Relaxed crystal structures

GaSbO4 (Cmmm), relaxed in PBEsol:
{"group": "Cmmm", "cell": {"a": 6.392, "b": 6.637, "c": 3.075}, "sites": [["Ga", "2a", 0, 0, 0], ["Sb", "2c", 0.5, 0, 0.5], ["O", "4h", 0.1924, 0, 0.5], ["O", "4i", 0, 0.3048, 0]]}
